Relaxed crystal structures

ZnSe (F-43m), relaxed in r2SCANh:
{"group": "F-43m", "cell": {"a": 5.666}, "sites": [["Zn", "4a", 0, 0, 0], ["Se", "4c", 0.25, 0.25, 0.25]]}

Zn2P2Se6 (R-3), relaxed in r2SCANh:
{"group": "R-3", "cell": {"a": 6.301, "c": 20.918}, "sites": [["Zn", "6c", 0, 0, 0.167], ["P", "6c", 0, 0, 0.4471], ["Se", "18f", 0.3323, 0.0016, 0.0867]]}

ZnSe (P63mc), relaxed in r2SCANh:
{"group": "P6_3mc", "cell": {"a": 4, "c": 6.569}, "sites": [["Zn", "2b", "1/3", "2/3", 0], ["Se", "2b", "1/3", "2/3", 0.3739]]}

Zn2Be3Se5 (C2), relaxed in r2SCANh:
{"group": "C2", "cell": {"a": 11.916, "b": 5.366, "c": 8.427, "beta": 134.58}, "sites": [["Be", "2a", 0, 0, 0], ["Be", "4c", 0.3949, 0.0037, 0.1923], ["Zn", "4c", 0.2998, 0.5027, 0.3953], ["Se", "4c", 0.1925, 0.2351, 0.0811], ["Se", "4c", 0.5819, 0.2528, 0.2777], ["Se", "2b", 0, 0.2922, 0.5]]}

MgZn2Be2Se5 (C2), relaxed in r2SCANh:
{"group": "C2", "cell": {"a": 12.454, "b": 5.531, "c": 8.786, "beta": 136.32}, "sites": [["Mg", "2a", 0, 0, 0], ["Be", "4c", 0.3965, 0.0012, 0.2001], ["Zn", "4c", 0.3057, 0.4974, 0.4], ["Se", "4c", 0.209, 0.2571, 0.0866], ["Se", "4c", 0.5923, 0.2181, 0.304], ["Se", "2b", 0, 0.283, 0.5]]}

ZnBeSe2 (Pmc21), relaxed in r2SCANh:
{"group": "Pmc2_1", "cell": {"a": 3.804, "b": 6.631, "c": 6.282}, "sites": [["Be", "2a", 0, 0.3395, 0], ["Zn", "2b", 0.5, 0.829, 0.0035], ["Se", "2a", 0, 0.3525, 0.3578], ["Se", "2b", 0.5, 0.8174, 0.3922]]}

MgZn2Be2Se5 (P1), relaxed in r2SCANh:
{"group": "P1", "cell": {"a": 6.769, "b": 6.713, "c": 5.532, "alpha": 65.7, "beta": 65.91, "gamma": 79.91}, "sites": [["Mg", "1a", 0, 0, 0], ["Be", "1a", 0.1991, 0.5948, 0.6026], ["Be", "1a", 0.3869, 0.2034, 0.2008], ["Zn", "1a", 0.5792, 0.7935, 0.8137], ["Zn", "1a", 0.7887, 0.4011, 0.4057], ["Se", "1a", 0.1148, 0.3229, 0.04], ["Se", "1a", 0.2999, 0.8969, 0.6056], ["Se", "1a", 0.4688, 0.4827, 0.2743], ["Se", "1a", 0.6646, 0.1046, 0.8755], ["Se", "1a", 0.9068, 0.6862, 0.4838]]}

ZnBeSe2 (P-4m2), relaxed in r2SCANh:
{"group": "P-4m2", "cell": {"a": 3.815, "c": 5.47}, "sites": [["Be", "1a", 0, 0, 0], ["Zn", "1c", 0.5, 0.5, 0.5], ["Se", "2g", 0, 0.5, 0.2246]]}

ZnBeSe2 (C222), relaxed in r2SCANh:
{"group": "C222", "cell": {"a": 16.073, "b": 5.442, "c": 5.417}, "sites": [["Be", "2a", 0, 0, 0], ["Be", "4f", 0.1654, 0, 0.5], ["Zn", "2c", 0.5, 0, 0.5], ["Zn", "4e", 0.3314, 0, 0], ["Se", "8l", 0.0835, 0.2225, 0.2455], ["Se", "4k", 0.25, 0.25, 0.7156]]}
